Relaxed point defects in Ga4Sb3As (P-43m)

Each is one defect in a periodic cell, named by the atoms that it adds and removes. Nearby atoms may have rearranged, and its site needn't be the most stable one. Unless it was free, the lattice is the bulk crystal's, which may come from another functional.

Zn in place of one Ga atom (As6Ga23Sb18Zn, charge +1), loosely relaxed in r2SCAN+rVV10:
48
Lattice="-5.9928 -5.9928 5.9928 -5.9928 5.9928 5.9928 -5.9928 0 -11.9857" pbc="T T T"
Ga -7.472 1.334 -7.502
Sb -9.011 -2.941 -6.089
As -6.025 -0.043 -6.025
Sb -8.937 2.897 -5.985
Ga -10.634 1.485 -4.551
Ga -7.476 -1.43 -4.538
Ga -4.598 1.408 -4.544
Zn -10.549 -4.282 -4.294
Sb -12.131 3.255 -3.317
Sb -6.047 -3.008 -3.035
Sb -9.055 0.024 -3.024
Sb -6.015 2.951 -2.978
Sb -12.094 -2.915 -2.914
Sb -3.089 -0.027 -2.947
Ga -16.317 -1.627 -1.641
Ga -13.354 1.569 -1.582
Ga -4.662 -1.487 -1.451
Ga -10.654 4.486 -1.534
Ga -10.541 -1.411 -1.411
Ga -7.469 1.387 -1.41
Sb -9.015 3.023 -0.051
Sb -9.044 -3.039 -0.003
As -11.953 0.081 -0.037
As -6.075 -0.078 0.071
As -15.461 0.198 0.145
Ga -1.554 -0.97 0.966
Ga -13.359 -1.445 1.398
Ga -10.526 1.471 1.436
Ga -7.524 4.614 1.431
Ga -4.693 1.453 1.507
Ga -7.509 -1.564 1.551
Sb -14.978 -0.065 3.011
Sb -3.098 -0.052 2.956
Sb -9.035 -0.004 3.02
Sb -6.156 3.028 3.045
Sb -6.225 -3.25 3.243
Ga -4.714 -1.507 4.477
Ga -13.429 1.464 4.541
Ga -10.58 -1.466 4.556
Ga -7.553 1.452 4.629
Ga -7.574 -4.994 5.003
Sb -9.092 -3.048 6.04
As -12.016 -0.001 5.998
As -6.027 0.01 5.971
Sb -9.097 3.042 6.038
Ga -7.453 -1.475 7.359
Ga -10.667 1.509 7.514
Sb -8.946 0.065 8.888

Zn in place of one Ga atom (As6Ga23Sb18Zn, atomic moments summing to 0.5 μB), relaxed in r2SCAN+rVV10:
48
Lattice="-5.9928 -5.9928 5.9928 -5.9928 5.9928 5.9928 -5.9928 0 -11.9857" pbc="T T T"
Ga -7.458 1.321 -7.477
Sb -9.005 -2.935 -6.038
As -5.985 -0.044 -6.018
Sb -8.962 2.898 -6.036
Ga -10.62 1.501 -4.557
Ga -7.453 -1.407 -4.54
Ga -4.59 1.436 -4.534
Zn -10.557 -4.29 -4.269
Sb -12.133 3.239 -3.291
Sb -6.053 -3.008 -3.016
Sb -9.06 0.022 -3.017
Sb -3.072 -0.02 -2.957
Sb -6.058 2.973 -3.004
Sb -12.113 -2.914 -2.912
Ga -13.429 1.543 -1.559
Ga -4.638 -1.489 -1.456
Ga -10.62 4.481 -1.534
Ga -10.572 -1.408 -1.413
Ga -7.458 1.379 -1.413
Sb -9.036 -3.016 0.001
As -11.998 0.081 -0.032
Sb -9.017 2.997 -0.044
As -6.049 -0.077 0.069
As -15.699 0.163 0.117
Ga -1.496 -0.969 0.964
Ga -13.457 -1.417 1.38
Ga -10.552 1.464 1.441
Ga -7.523 4.6 1.422
Ga -4.662 1.464 1.5
Ga -7.49 -1.556 1.554
Sb -3.067 -0.048 2.937
Sb -9.042 -0.01 3.018
Sb -6.152 3.008 3.013
Sb -14.974 -0.016 3.053
Sb -6.182 -3.24 3.239
Ga -10.583 -1.493 4.542
Ga -4.653 -1.501 4.482
Ga -7.543 1.445 4.613
Ga -13.409 1.451 4.585
Ga -7.532 -5.015 4.995
As -5.998 0.012 5.95
Sb -9.059 -3.057 6.017
As -11.981 -0.007 6.016
Sb -9.066 3.046 6.033
Ga -7.434 -1.461 7.331
Ga -10.622 1.5 7.515
Sb -8.941 0.015 8.866
Ga -10.435 -1.561 10.385

Zn in place of one Ga atom (As12Ga47Sb36Zn, charge -1), relaxed in r2SCAN+rVV10:
96
Lattice="5.9928 11.9857 5.9928 5.9928 5.9928 -11.9857 -5.9928 11.9857 -5.9928" pbc="T T T"
Sb 0.004 14.993 -14.983
Sb 2.973 18.012 -15.003
Ga 1.475 16.554 -13.445
Sb 3.018 8.985 -11.983
Sb -2.993 14.977 -11.984
Sb 3 14.974 -11.99
As 0.001 17.98 -12.002
Sb 2.998 20.975 -11.998
Ga -1.436 16.546 -10.551
Ga 1.442 19.428 -10.56
Ga 4.57 10.53 -10.506
Ga 1.444 13.437 -10.549
Ga 4.55 16.534 -10.549
Ga 4.547 22.527 -10.548
Sb 3.011 5.992 -8.991
Sb 0.004 8.982 -8.989
Sb 6.034 8.962 -9.004
Sb -2.996 11.985 -8.975
Sb 2.986 11.981 -8.994
Sb 0.002 14.979 -8.997
Sb 5.991 14.973 -8.988
Sb 2.997 17.978 -8.997
Sb 0.002 20.972 -8.993
Sb 6 20.971 -8.989
Sb 2.994 23.97 -8.994
Ga 4.56 7.476 -7.453
Ga 7.406 10.538 -7.446
Ga 1.434 10.553 -7.431
Ga 4.538 13.428 -7.442
Ga -1.459 13.469 -7.427
Ga 1.442 16.538 -7.446
Ga 7.434 16.533 -7.441
Ga 4.548 19.424 -7.445
Ga 1.442 22.531 -7.439
Ga 7.445 22.525 -7.431
Ga 4.553 25.424 -7.45
Sb -2.993 9.001 -5.991
Sb 2.989 8.988 -5.992
As -5.987 11.981 -5.989
As -0.017 11.987 -5.991
As 5.985 11.985 -5.989
Sb -3.011 14.955 -5.952
Sb 2.994 14.981 -5.991
Sb 8.984 14.968 -5.992
As 0.004 17.977 -6
As 5.996 17.977 -5.994
Sb 3.006 20.977 -5.993
As 5.994 23.97 -5.996
Ga 1.439 7.444 -4.552
Ga 4.541 10.546 -4.551
Zn -4.569 13.412 -4.57
Ga 1.428 13.436 -4.554
Ga 7.423 13.432 -4.554
Ga -1.452 16.53 -4.58
Ga 4.549 16.539 -4.551
Ga 10.545 16.543 -4.58
Ga 1.443 19.425 -4.566
Ga 7.448 19.427 -4.555
Ga -1.459 10.563 -4.517
Ga 4.55 22.539 -4.543
Sb 0.007 2.992 -2.978
Sb 2.991 5.989 -3.007
Sb -0.003 8.981 -2.995
Sb 2.989 11.986 -2.997
Sb -0.011 14.981 -2.995
Sb 5.995 14.983 -2.989
Sb -2.999 17.961 -3
Sb 2.992 17.977 -2.999
Sb 0.004 20.961 -3.004
Ga 4.546 7.435 -1.457
Ga -1.46 13.409 -1.461
Ga -1.455 19.419 -1.459
Ga 1.48 4.537 -1.424
Ga -1.44 7.429 -1.443
Ga 1.438 10.542 -1.444
Ga 4.544 13.431 -1.448
Ga 1.437 16.533 -1.448
Ga 7.444 16.546 -1.446
Ga 4.54 19.431 -1.444
Ga 1.416 22.535 -1.443
As 0.003 5.974 0.003
Sb 2.998 8.981 -0.003
As -0.002 11.986 -0.003
As 5.994 11.984 0.002
Sb 2.999 14.979 0.003
As -0.001 17.979 -0.001
As 5.991 17.977 0
Ga 1.442 7.431 1.439
Ga 4.546 10.54 1.441
Ga 1.44 13.425 1.436
Ga 1.441 19.438 1.437
Ga 7.436 13.435 1.45
Ga 4.557 16.532 1.45
Sb 2.992 11.983 2.992
Sb 2.993 17.977 2.992
Ga 4.557 13.401 4.552

One interstitial H atom (As6Ga24HSb18, charge +1), loosely relaxed in r2SCAN+rVV10:
49
Lattice="-5.9928 -5.9928 5.9928 -5.9928 5.9928 5.9928 -5.9928 0 -11.9857" pbc="T T T"
Ga -7.443 1.413 -7.427
Sb -8.917 -2.927 -6.053
As -5.976 0.019 -5.991
Sb -8.986 2.982 -5.989
H -11.292 -5.352 -5.29
Ga -4.547 1.467 -4.558
Ga -7.399 -1.408 -4.54
Ga -10.541 1.437 -4.549
Ga -10.176 -4.176 -4.186
Sb -5.994 -2.998 -2.992
Sb -8.991 0 -3
Sb -3.028 -0.016 -3.03
Sb -11.983 2.985 -2.997
Sb -5.995 2.995 -2.995
Sb -12.044 -2.923 -2.93
Ga -7.44 1.444 -1.451
Ga -10.529 -1.407 -1.405
Ga -4.561 -1.443 -1.448
Ga -13.4 1.41 -1.443
Ga -10.566 4.543 -1.425
Sb -8.979 -2.995 -0.003
As -11.969 0.02 0.03
As -6.004 -0.01 -0.018
Sb -8.995 2.989 -0.007
Ga -13.406 -1.45 1.421
Ga -7.436 -1.441 1.439
Ga -4.566 1.421 1.41
Ga -7.447 4.541 1.431
Ga -10.529 1.459 1.467
Sb -5.991 -2.995 2.989
Sb -8.99 -0.013 2.996
Sb -3.012 0.004 2.984
Sb -6.013 2.955 2.954
Sb -14.914 -0.05 3.063
Ga -7.505 -4.517 4.479
Ga -10.543 -1.446 4.548
Ga -4.576 -1.423 4.541
Ga -7.444 1.433 4.541
Ga -4.511 4.458 4.465
Ga -13.383 1.444 4.594
As -6.193 5.775 5.793
Sb -9.001 -3.002 5.997
As -11.974 -0.019 6.014
As -5.995 0.011 5.989
Sb -9.035 2.953 5.971
Ga -7.445 -1.424 7.403
Ga -10.557 1.426 7.448
Ga -7.525 4.457 7.469
Sb -8.985 0.001 8.987

One interstitial H atom (As6Ga24HSb18, charge -1), relaxed in r2SCAN+rVV10:
49
Lattice="-5.9928 -5.9928 5.9928 -5.9928 5.9928 5.9928 -5.9928 0 -11.9857" pbc="T T T"
Ga -7.489 1.39 -7.483
Sb -8.975 -2.957 -6.112
Sb -9.035 2.972 -6.06
As -5.969 0.04 -6.038
As -11.905 -5.93 -5.919
Ga -7.424 -1.417 -4.658
Ga -10.551 1.445 -4.556
Ga -4.522 1.457 -4.579
Ga -9.891 -3.894 -3.899
Sb -12.099 -2.954 -2.978
H -8.942 -2.988 -2.958
Sb -6.079 -3.011 -3.01
Sb -9.025 -0.054 -3.036
Sb -3.027 -0.046 -3.032
Sb -12.058 2.976 -3.048
Sb -6.019 2.965 -3.033
Ga -4.599 -1.479 -1.48
Ga -13.456 1.391 -1.486
Ga -7.48 1.404 -1.491
Ga -10.609 4.5 -1.467
Ga -10.635 -1.42 -1.429
Sb -9 -3.012 -0.071
As -12.015 0.039 0.031
As -6.017 -0.015 -0.03
Sb -9.024 2.962 -0.031
Ga -13.448 -1.49 1.376
Ga -7.463 -1.476 1.397
Ga -4.559 1.426 1.412
Ga -7.459 4.501 1.418
Ga -10.568 1.465 1.477
Sb -3.02 -0.068 2.927
Sb -6.067 -3.049 2.98
Sb -14.964 -0.123 3.016
Sb -9.021 -0.047 2.969
Sb -6.02 2.945 2.966
Ga -10.563 -1.491 4.534
Ga -4.623 -1.453 4.492
Ga -7.477 1.41 4.516
Ga -7.414 -4.699 4.558
Ga -13.415 1.327 4.566
Ga -4.68 4.55 4.564
Sb -8.987 -3.062 5.926
As -11.958 -0.056 6.025
As -6.017 -0.002 5.97
Sb -9.038 2.958 5.958
Ga -7.428 4.552 7.295
Ga -7.488 -1.453 7.366
Ga -10.547 1.423 7.452
Sb -9.036 -0.07 8.982

One interstitial H atom (As6Ga24HSb18, atomic moments summing to 0.5 μB), loosely relaxed in r2SCAN+rVV10:
49
Lattice="-5.9928 -5.9928 5.9928 -5.9928 5.9928 5.9928 -5.9928 0 -11.9857" pbc="T T T"
Ga -10.545 -1.438 -7.429
Ga -7.431 1.444 -7.449
Sb -8.907 -2.911 -6.001
As -11.985 0.002 -5.992
As -5.959 0.054 -6.012
Sb -8.987 2.989 -5.989
H -11.305 -5.29 -5.292
Ga -13.413 -1.439 -4.553
Ga -7.372 -1.381 -4.56
Ga -4.543 1.487 -4.574
Ga -10.537 1.439 -4.543
Ga -10.283 -4.258 -4.289
Sb -3.048 -0.018 -3.052
Sb -6.005 -2.988 -2.987
Sb -14.97 -0.003 -2.984
Sb -8.986 -0.009 -2.998
Sb -11.985 2.997 -3.002
Sb -11.983 -2.906 -2.911
Ga -4.564 -1.446 -1.45
Ga -7.445 1.448 -1.455
Ga -10.547 4.573 -1.452
Ga -10.533 -1.383 -1.373
Ga -13.412 1.446 -1.423
Sb -8.961 -2.986 -0.005
As -6 -0.007 -0.023
Sb -9.006 2.992 -0.014
As -11.977 0.047 0.051
Ga -13.427 -1.425 1.44
Ga -7.421 -1.442 1.446
Ga -4.558 1.408 1.41
Ga -7.452 4.522 1.439
Ga -10.533 1.472 1.483
Sb -6.008 2.934 2.95
Sb -11.988 -2.989 2.994
Sb -5.992 -3.01 3.008
Sb -8.987 -0.015 3
Sb -3 -0.004 2.984
Sb -14.916 0.014 3.058
Ga -7.514 -4.567 4.472
Ga -4.529 4.45 4.461
Ga -10.528 -1.462 4.561
Ga -13.367 1.427 4.606
Ga -7.442 1.43 4.551
As -6.247 5.7 5.729
Sb -8.976 -3.016 6.003
As -11.966 -0.047 6.035
Sb -9.059 2.933 5.978
Ga -7.536 4.445 7.438
Ga -10.561 1.401 7.463

One interstitial Zn atom (As12Ga48Sb36Zn, charge +2), relaxed in r2SCAN+rVV10:
97
Lattice="5.9928 11.9857 5.9928 5.9928 5.9928 -11.9857 -5.9928 11.9857 -5.9928" pbc="T T T"
Ga 1.386 19.431 -16.547
Sb 2.956 17.921 -14.943
Ga 4.526 13.44 -13.441
Ga 4.557 19.423 -13.378
Ga 1.343 16.463 -13.336
Sb 2.99 8.992 -11.983
As 5.971 12.011 -11.97
Sb 3.01 14.982 -11.965
As -0.02 18.004 -11.963
Sb 2.994 20.988 -11.978
As 5.978 23.994 -11.963
Ga 4.542 10.537 -10.551
Ga 1.431 13.427 -10.553
Ga -1.457 16.533 -10.546
Ga 4.558 16.542 -10.525
Ga 1.453 19.432 -10.535
Ga 7.43 19.433 -10.522
Ga 4.556 22.531 -10.528
Ga 7.44 25.431 -10.528
Sb 5.988 9.001 -8.974
Sb 3.009 12.001 -9.001
Sb 8.976 11.984 -8.979
Sb 0.021 15 -9
Sb 6.007 14.98 -8.978
Sb 3.006 17.983 -8.987
Sb 8.987 17.973 -8.985
Sb 0.012 20.974 -8.981
Sb 5.995 20.976 -8.975
Sb 2.992 23.969 -8.992
Sb 8.985 23.969 -8.988
Sb 5.969 26.964 -8.999
Ga 4.536 7.437 -7.456
Ga 1.504 10.495 -7.502
Ga -1.461 13.439 -7.527
Ga 7.428 10.554 -7.426
Ga 4.562 13.432 -7.441
Ga 1.453 16.548 -7.441
Ga 7.437 16.546 -7.428
Ga 4.551 19.428 -7.433
Ga 10.518 19.429 -7.433
Ga 1.447 22.538 -7.433
Ga 7.433 22.538 -7.434
Ga 4.535 25.413 -7.437
Sb -3.055 15.034 -6.069
Sb 2.998 2.999 -5.998
Sb 3.012 8.987 -5.98
As 0.017 11.97 -6.007
As 5.994 11.989 -5.983
Sb 3.019 15 -6.009
Sb 8.989 14.979 -5.994
As 0.014 17.983 -6.007
As 5.993 17.98 -5.989
Sb 2.999 20.974 -5.996
As 5.989 23.974 -5.998
Ga 1.433 7.443 -4.57
Ga 7.439 13.439 -4.55
Ga 10.526 16.548 -4.555
Ga -1.441 16.585 -4.554
Ga 1.436 19.442 -4.557
Ga 7.434 19.43 -4.557
Ga 4.549 22.535 -4.565
Ga -1.443 10.463 -4.545
Ga 4.565 10.545 -4.547
Ga 1.533 13.439 -4.539
Zn -1.474 13.484 -4.526
Ga 4.565 16.54 -4.543
Sb 3.006 6.016 -3.008
Sb 0.027 8.973 -2.97
Sb 3.018 11.962 -2.969
Sb 6.003 14.983 -2.993
Sb 3.005 17.996 -3.013
Sb 8.979 17.982 -3.001
Sb -0.006 20.974 -3.001
Sb 5.979 20.973 -3.005
Sb 2.972 23.95 -3.018
Sb 0.073 15.028 -2.937
Ga 1.335 4.663 -1.541
Ga -1.448 19.436 -1.453
Ga 1.427 22.532 -1.452
Ga 4.551 7.453 -1.444
Ga 1.452 10.543 -1.427
Ga 4.569 13.44 -1.448
Ga 7.437 16.545 -1.446
Ga 4.555 19.429 -1.443
Ga 1.537 16.643 -1.339
Sb 3.011 8.988 0.009
As 0.018 11.971 0.018
As 5.997 11.985 0.002
Sb 3.013 14.961 0.02
As 5.992 17.976 -0.004
Sb 2.977 20.966 -0.021
Ga 1.449 7.455 1.44
Ga 4.551 10.559 1.443
Ga 7.437 13.442 1.423
Ga 4.551 16.556 1.443
Sb 5.977 14.959 2.99
As 5.978 11.975 5.978

One interstitial Zn atom (As12Ga48Sb36Zn), relaxed in r2SCAN+rVV10:
97
Lattice="5.9928 11.9857 5.9928 5.9928 5.9928 -11.9857 -5.9928 11.9857 -5.9928" pbc="T T T"
Sb 0.01 15.003 -14.976
Ga 1.446 16.579 -13.43
Sb 3.017 9 -11.977
As 0.017 12.006 -11.983
Sb -2.985 14.996 -11.979
Sb 3 15.006 -11.988
As 0.001 18.007 -11.98
Sb 3.005 20.996 -12.031
As 6.078 17.885 -11.898
Ga 1.456 19.46 -10.558
Ga 4.554 22.546 -10.554
Ga 4.565 10.57 -10.538
Ga 1.449 13.457 -10.545
Ga 4.572 16.505 -10.509
Ga -1.437 16.564 -10.55
Sb 3.006 6.012 -8.989
Sb 0.011 9.004 -8.981
Sb 6.043 9.013 -8.99
Sb -2.993 12.006 -8.98
Sb 2.999 12 -8.982
Sb -0.005 14.996 -8.992
Sb 3.038 18.004 -9.019
Sb 6.007 20.986 -8.994
Sb 3.006 23.989 -8.991
Sb 5.998 14.954 -8.95
Ga 1.489 16.562 -7.503
Ga 4.562 7.475 -7.449
Ga 1.438 10.571 -7.431
Ga -1.454 13.467 -7.421
Ga 4.501 13.469 -7.399
Ga 7.431 16.547 -7.429
Ga 4.564 19.448 -7.439
Ga 7.446 22.544 -7.432
Ga 1.455 22.557 -7.431
Ga 4.56 25.437 -7.438
Ga 7.318 10.688 -7.317
As 0.128 18.076 -6.116
As 0.003 6.013 -5.978
Sb -2.985 9.01 -5.983
Sb 2.994 9.005 -5.995
As 0.008 12.014 -5.99
Sb 2.978 15.033 -5.978
Sb 8.962 14.953 -5.996
As 5.998 17.997 -5.986
Sb 3.037 21.02 -5.995
As 5.872 12.082 -5.864
Sb -2.997 15.007 -5.943
Ga -4.671 13.337 -4.674
Ga -1.323 16.682 -4.668
Ga 10.498 16.501 -4.555
Ga 1.493 19.463 -4.582
Ga 1.441 7.464 -4.546
Ga -1.44 10.587 -4.546
Ga 4.484 10.57 -4.501
Ga 1.432 13.468 -4.536
Ga 7.408 13.47 -4.502
Ga 4.556 16.566 -4.539
Ga 7.443 19.449 -4.548
Ga 4.573 22.568 -4.539
Sb 0.011 3.006 -2.981
Sb -2.994 6.006 -2.995
Sb 3.002 6.005 -2.995
Sb -0.001 9.014 -2.992
Sb 6.008 9.039 -3.015
Sb -2.997 12.047 -2.997
Sb 2.966 12.011 -2.951
Zn -2.999 14.995 -2.998
Sb -0.045 15.002 -2.989
Sb 5.993 15.027 -2.958
Sb -2.997 17.936 -2.996
Sb 2.994 17.997 -2.987
Sb 0 20.945 -3.024
Ga -1.451 7.463 -1.452
Ga 4.584 7.476 -1.496
Ga -1.451 19.414 -1.454
Ga 1.444 22.492 -1.49
Ga 1.447 4.576 -1.429
Ga 1.477 10.512 -1.417
Ga 4.551 13.455 -1.431
Ga 1.432 16.553 -1.442
Ga 7.449 16.575 -1.423
Ga 4.553 19.444 -1.438
Ga -1.327 13.334 -1.328
As -0.005 6.021 -0.005
Sb 3.037 8.961 0.007
As 6.001 12.003 0.006
Sb 2.993 14.994 0.011
As 0.011 18 0.01
Ga 4.56 10.554 1.439
Ga 7.444 13.455 1.446
Ga 1.451 19.451 1.446
Ga 1.451 7.435 1.45
Ga 1.468 13.431 1.465
Ga 4.555 16.551 1.45
Sb 3 11.977 3
Ga 4.534 13.432 4.529
As 5.909 11.873 5.905

One interstitial Zn atom (As12Ga48Sb36Zn, charge +1, atomic moments summing to 0.6 μB), relaxed in r2SCAN+rVV10:
97
Lattice="5.9928 11.9857 5.9928 5.9928 5.9928 -11.9857 -5.9928 11.9857 -5.9928" pbc="T T T"
Sb 0.004 14.986 -14.984
Zn 2.991 20.957 -14.978
Ga 1.427 16.539 -13.415
As 0.002 11.992 -11.986
Sb 2.998 14.985 -11.983
As -0.009 17.978 -11.977
Sb 3.007 20.98 -11.983
Ga 4.54 10.564 -10.561
Ga 1.435 13.439 -10.547
Ga -1.454 16.534 -10.546
Ga 4.554 16.506 -10.519
Ga 1.435 19.422 -10.546
Ga 4.569 22.552 -10.533
Sb 5.99 8.991 -8.992
Sb 2.993 11.99 -8.987
Sb -0.004 14.985 -8.986
Sb 5.996 14.96 -8.959
Sb 3.025 17.989 -9.003
Sb 5.999 20.97 -8.983
Sb 2.997 23.975 -8.986
Ga 1.47 16.542 -7.477
Ga 4.542 7.431 -7.432
Ga 1.439 10.541 -7.448
Ga 7.363 10.628 -7.366
Ga -1.44 13.423 -7.443
Ga 4.515 13.447 -7.424
Ga 7.432 16.543 -7.432
Ga 4.555 19.433 -7.432
Ga 1.45 22.54 -7.43
Ga 7.435 22.539 -7.433
Ga 4.555 25.424 -7.439
As 0.071 18.029 -6.061
As -0.001 5.999 -5.99
Sb -2.999 8.994 -5.988
Sb 2.997 8.993 -5.994
As 0.008 11.985 -6.001
Sb -2.999 14.983 -5.994
Sb 2.988 15.007 -5.982
Sb 8.967 14.962 -5.996
As 5.992 17.98 -5.99
Sb 3.017 20.992 -5.989
Sb 8.988 20.967 -5.99
As 5.923 12.038 -5.919
Ga 1.438 7.446 -4.557
Ga -1.429 10.547 -4.565
Ga -4.636 13.355 -4.637
Ga 1.443 13.428 -4.561
Ga -1.374 16.617 -4.619
Ga 1.473 19.444 -4.561
Ga 7.428 19.43 -4.55
Ga 4.509 10.548 -4.521
Ga 7.426 13.452 -4.519
Ga 4.557 16.546 -4.543
Ga 10.51 16.508 -4.548
Ga 4.558 22.547 -4.545
Sb 2.996 5.996 -2.999
Sb 0.001 8.992 -2.993
Sb 6.005 9.013 -3.005
Sb -2.996 11.986 -2.995
Sb 2.981 11.995 -2.967
Sb 0.007 14.987 -2.987
Sb 5.996 14.999 -2.975
Sb 2.999 17.983 -2.995
Sb 8.987 17.981 -3.005
Sb -0.003 20.954 -3.017
Sb 5.983 20.97 -2.996
Sb 2.986 23.973 -2.997
Ga 1.424 4.57 -1.453
Ga -1.459 7.449 -1.458
Ga 4.562 7.453 -1.479
Ga 1.444 22.501 -1.475
Ga 1.466 10.512 -1.438
Ga -1.354 13.353 -1.361
Ga 4.553 13.44 -1.438
Ga 1.454 16.56 -1.426
Ga 7.44 16.555 -1.435
Ga -1.433 19.429 -1.433
Ga 4.548 19.431 -1.438
As -0.014 6.007 -0.014
Sb 3.027 8.967 0.004
As 5.994 11.988 0
Sb 3.002 14.979 0.006
Sb 8.989 14.978 -0.009
As 0.011 17.992 0.012
As 0.064 11.915 0.065
Ga 1.426 7.444 1.425
Ga 4.554 10.55 1.44
Ga 7.436 13.437 1.434
Ga 4.553 16.546 1.443
Ga 1.451 19.437 1.45
Ga 1.462 13.441 1.461
Sb 2.994 5.999 2.996
Sb 2.998 11.978 2.999
Sb 5.994 14.973 2.996
Sb 2.994 17.972 2.996
Ga 4.532 13.438 4.532
As 5.931 11.911 5.932

One interstitial Mg atom (As12Ga48MgSb36, charge +2), relaxed in r2SCAN+rVV10:
97
Lattice="5.9928 11.9857 5.9928 5.9928 5.9928 -11.9857 -5.9928 11.9857 -5.9928" pbc="T T T"
Ga 1.362 19.349 -16.612
Sb 0 14.98 -14.975
Sb 2.996 17.937 -14.98
Ga 4.529 13.445 -13.447
Ga 1.412 16.526 -13.398
As -0.002 11.987 -11.984
Sb 2.994 14.978 -11.981
As -0.013 17.969 -11.972
Sb 3.006 20.975 -11.946
Ga 4.527 10.581 -10.576
Ga 1.431 13.433 -10.551
Ga -1.457 16.528 -10.537
Ga 4.534 16.519 -10.528
Ga 1.416 19.401 -10.531
Ga 4.584 22.563 -10.523
Sb 5.952 8.991 -8.993
Sb 2.988 11.988 -8.992
Sb -0.001 14.979 -8.989
Sb 5.998 14.977 -8.978
Sb 3.005 17.983 -8.988
Sb 0.007 20.98 -8.988
Sb 5.995 20.972 -8.976
Sb 3.001 23.969 -8.981
Sb 8.989 23.965 -8.987
Ga 1.448 10.534 -7.45
Ga -1.422 13.405 -7.454
Ga 4.524 13.445 -7.452
Ga 1.459 16.523 -7.459
Ga 4.529 7.413 -7.414
Ga 7.361 10.618 -7.366
Ga 7.43 16.547 -7.434
Ga 4.549 19.429 -7.43
Ga 1.446 22.534 -7.431
Ga 7.433 22.543 -7.432
Ga 4.549 25.422 -7.432
Sb 2.997 2.996 -5.995
As -0.001 5.994 -5.992
Sb -2.99 8.99 -5.992
Sb 2.995 8.986 -5.991
As 0.013 11.975 -6.004
Sb -3.002 14.984 -6.031
Sb 2.999 14.988 -5.986
Sb 8.982 14.978 -5.997
As 11.934 17.931 -6.042
As 0.05 18.022 -6.038
As 5.991 17.977 -5.989
Sb 3.006 20.982 -5.993
Sb 8.98 20.973 -5.988
As 5.947 12.029 -5.943
Ga 1.434 7.441 -4.56
Ga -1.413 10.534 -4.578
Ga 1.457 13.408 -4.579
Ga -1.371 16.611 -4.624
Ga 7.423 19.429 -4.55
Ga 4.527 10.531 -4.534
Ga 7.451 13.451 -4.525
Ga 4.556 16.542 -4.546
Ga 10.52 16.523 -4.531
Ga 1.469 19.444 -4.537
Ga 4.556 22.537 -4.549
Sb 2.991 5.995 -3.003
Sb 0.001 8.984 -2.995
Sb 2.998 11.99 -2.987
Mg -2.995 14.977 -2.999
Sb 0.042 14.981 -2.987
Sb 5.994 14.988 -2.987
Sb 3.004 17.977 -2.991
Sb 8.978 17.981 -2.997
Sb -0.005 20.97 -3.004
Sb 5.989 20.973 -2.994
Sb 2.994 23.974 -3.005
Ga 1.409 4.587 -1.464
Ga 4.535 7.451 -1.47
Ga 1.458 10.526 -1.459
Ga 1.46 22.516 -1.465
Ga -1.365 13.353 -1.368
Ga 4.557 13.436 -1.444
Ga 7.434 16.545 -1.437
Ga 1.464 16.571 -1.409
Ga -1.417 19.44 -1.417
Ga 4.553 19.429 -1.442
As -0.016 6.009 -0.014
Sb 3.009 8.985 0.004
As 5.995 11.984 -0.001
Sb 3.011 14.981 0.004
As 0.018 17.996 0.019
As 0.054 11.936 0.054
Ga 1.413 7.458 1.41
Ga 4.553 10.555 1.438
Ga 7.436 13.436 1.43
Ga 4.554 16.55 1.443
Ga 1.464 13.459 1.462
Ga 1.46 19.443 1.459
Sb 2.993 6.029 2.994
Sb 2.997 11.975 2.998
Sb 5.997 14.979 2.99
Ga 4.527 13.457 4.528
